Relaxed structures: Pm-3m KZnF3(100) on Pm-3m PbTiO3(100)

1 cell of KZnF3(100) on 1 of PbTiO3(100), with [001] along [010]; the film is strained by −2.6% and −2.6% in the plane and +2.3% along its normal. The learned potential PET-MAD placed the film on the substrate, for up to three pairs of terminations. DFT then relaxed up to 6 Å on each side of the interface, with the rest of the substrate held and the rest of the film rigid, and the same atoms of each slab alone.

The interface (15 F, 5 K, 15 O, 5 Pb, 5 Ti and 5 Zn atoms), relaxed in r2SCAN+rVV10:
50
Lattice="3.9296 0 0 0 3.9296 0 0 0 51.84" pbc="T T F"
Pb 0.438 0.048 6.817
O 1.829 1.958 6.802
O 3.89 1.934 8.723
Ti 2.093 1.986 8.676
O 1.842 3.921 8.685
Pb 0.21 0.032 10.731
O 1.879 1.951 10.699
O 1.965 0 12.659
O 0 1.965 12.659
Ti 1.965 1.965 12.659
Pb 0 0 14.624
O 1.965 1.965 14.624
O 1.965 0 16.589
O 0 1.965 16.589
Ti 1.965 1.965 16.589
Pb 0 0 18.554
O 1.965 1.965 18.554
O 0.031 1.914 20.508
Ti 1.904 2.033 20.494
O 2.008 3.894 20.505
O 2.02 1.9 22.492
Pb 3.811 0.143 22.553
O 0.045 1.912 24.446
Ti 1.886 2.051 24.38
O 2.012 3.881 24.45
F 1.988 1.941 26.454
K 3.929 3.928 26.493
F 0.011 1.955 28.531
Zn 1.975 1.954 28.528
F 1.974 3.919 28.532
F 1.976 1.954 30.581
K 0.01 3.919 30.584
F 0.011 1.954 32.636
Zn 1.976 1.954 32.636
F 1.976 3.919 32.636
F 1.976 1.954 34.7
K 0.011 3.919 34.7
F 0.011 1.954 36.764
Zn 1.976 1.954 36.764
F 1.976 3.919 36.764
F 1.976 1.954 38.828
K 0.011 3.919 38.828
F 0.009 1.953 40.886
Zn 1.974 1.956 40.878
F 1.973 3.921 40.884
F 1.973 1.954 42.932
K 0.007 3.918 42.99
Zn 1.97 1.956 44.947
F 0.006 1.955 45.027
F 1.969 3.921 45.032

The strained slab of Pm-3m KZnF3(100) alone (15 F, 5 K and 5 Zn atoms), relaxed in r2SCAN+rVV10:
25
Lattice="3.9296 0 0 0 3.9296 0 0 0 32" pbc="T T F"
F 1.971 1.954 6.721
K 0.007 3.919 6.854
F 0.007 1.953 8.793
Zn 1.972 1.956 8.756
F 1.972 3.92 8.793
F 1.974 1.955 10.826
K 0.01 3.919 10.85
F 0.01 1.956 12.883
Zn 1.975 1.956 12.883
F 1.975 3.921 12.883
F 1.975 1.956 14.947
K 0.01 3.921 14.947
F 0.01 1.956 17.012
Zn 1.975 1.956 17.012
F 1.975 3.921 17.012
F 1.975 1.956 19.076
K 0.01 3.921 19.076
F 0.009 1.955 21.134
Zn 1.973 1.958 21.126
F 1.972 3.923 21.132
F 1.972 1.956 23.18
K 0.006 3.92 23.238
Zn 1.969 1.959 25.195
F 0.005 1.957 25.275
F 1.968 3.923 25.279

The interface (15 F, 5 K, 15 O, 5 Pb, 5 Ti and 5 Zn atoms), relaxed in r2SCAN+rVV10:
50
Lattice="3.9296 0 0 0 3.9296 0 0 0 51.84" pbc="T T F"
Pb 0.438 0.048 6.731
O 1.829 1.958 6.717
O 3.89 1.934 8.638
Ti 2.093 1.986 8.591
O 1.842 3.921 8.6
Pb 0.21 0.032 10.646
O 1.879 1.951 10.613
O 1.965 0 12.574
O 0 1.965 12.574
Ti 1.965 1.965 12.574
Pb 0 0 14.539
O 1.965 1.965 14.539
O 1.965 0 16.503
O 0 1.965 16.503
Ti 1.965 1.965 16.503
Pb 0 0 18.468
O 1.965 1.965 18.468
O 2.005 0.033 20.412
Ti 1.91 1.899 20.403
O 0.028 2.01 20.432
O 2.005 2.03 22.409
Pb 3.831 3.79 22.493
O 1.981 0.061 24.253
Ti 1.918 1.836 24.278
O 0.015 2.053 24.476
F 1.973 2.111 26.355
Zn 0.003 2.25 26.581
F 0.011 0.255 26.82
F 0.006 2.226 28.639
K 1.972 0.264 28.656
F 0.005 0.261 30.707
Zn 0.006 2.226 30.698
F 1.97 2.225 30.687
K 1.97 0.26 32.749
F 0.006 2.225 32.749
F 0.006 0.26 34.813
Zn 0.006 2.225 34.813
F 1.97 2.225 34.813
K 1.97 0.26 36.877
F 0.006 2.225 36.877
F 0.006 0.26 38.942
Zn 0.006 2.225 38.942
F 1.97 2.225 38.942
K 1.968 0.256 40.975
F 0.004 2.223 40.998
F 0.003 0.259 43.031
F 1.967 2.222 43.031
Zn 0.002 2.224 43.07
K 1.967 0.258 44.972
F 0.001 2.223 45.106

The strained slab of Pm-3m KZnF3(100) alone (15 F, 5 K and 5 Zn atoms), relaxed in r2SCAN+rVV10:
25
Lattice="3.9296 0 0 0 3.9296 0 0 0 32" pbc="T T F"
F 3.927 0.257 6.72
F 1.963 2.221 6.725
Zn 3.928 2.222 6.804
K 1.966 0.255 8.755
F 0.001 2.22 8.819
F 0 0.256 10.867
Zn 0.001 2.222 10.875
F 1.966 2.219 10.866
K 1.969 0.255 12.923
F 0.004 2.22 12.923
F 0.004 0.255 14.988
Zn 0.004 2.22 14.988
F 1.969 2.22 14.988
K 1.969 0.255 17.052
F 0.004 2.22 17.052
F 0.004 0.255 19.116
Zn 0.004 2.22 19.116
F 1.969 2.22 19.116
K 1.967 0.251 21.149
F 0.003 2.218 21.173
F 0.002 0.254 23.206
Zn 0.001 2.219 23.245
F 1.966 2.217 23.206
K 1.966 0.253 25.147
F 3.929 2.218 25.28

The interface (15 F, 5 K, 15 O, 5 Pb, 5 Ti and 5 Zn atoms), relaxed in r2SCAN+rVV10:
50
Lattice="3.9296 0 0 0 3.9296 0 0 0 51.84" pbc="T T F"
O 2.028 0.051 6.793
O 0.057 2.022 6.788
Ti 1.885 1.895 6.933
Pb 3.807 3.829 8.624
O 2.018 2.011 8.757
O 2.021 0.035 10.757
Ti 1.895 1.903 10.777
O 0.043 2.012 10.755
Pb 0 0 12.698
O 1.965 1.965 12.698
O 1.965 0 14.662
O 0 1.965 14.662
Ti 1.965 1.965 14.662
Pb 0 0 16.627
O 1.965 1.965 16.627
O 1.965 0 18.592
O 0 1.965 18.592
Ti 1.965 1.965 18.592
Pb 0.14 3.809 20.53
O 1.904 2.018 20.555
O 1.874 0.034 22.536
O 3.891 2.045 22.534
Ti 2.051 1.89 22.554
Pb 0.224 3.747 24.435
O 1.877 2.036 24.465
Zn 2.008 1.931 26.5
F 0.027 1.981 26.605
F 1.948 3.909 26.595
F 1.997 1.942 28.586
K 0.028 3.911 28.625
F 0.031 1.945 30.647
Zn 1.995 1.944 30.637
F 1.995 3.909 30.647
F 1.996 1.944 32.694
K 0.031 3.909 32.694
F 0.031 1.944 34.758
Zn 1.996 1.944 34.758
F 1.996 3.909 34.758
F 1.996 1.944 36.822
K 0.031 3.909 36.822
F 0.031 1.944 38.886
Zn 1.996 1.944 38.886
F 1.996 3.909 38.886
F 1.995 1.943 40.943
K 0.029 3.905 40.919
F 0.028 1.941 42.976
Zn 1.992 1.944 43.015
F 1.994 3.908 42.976
K 0.028 3.907 44.917
F 1.991 1.942 45.051
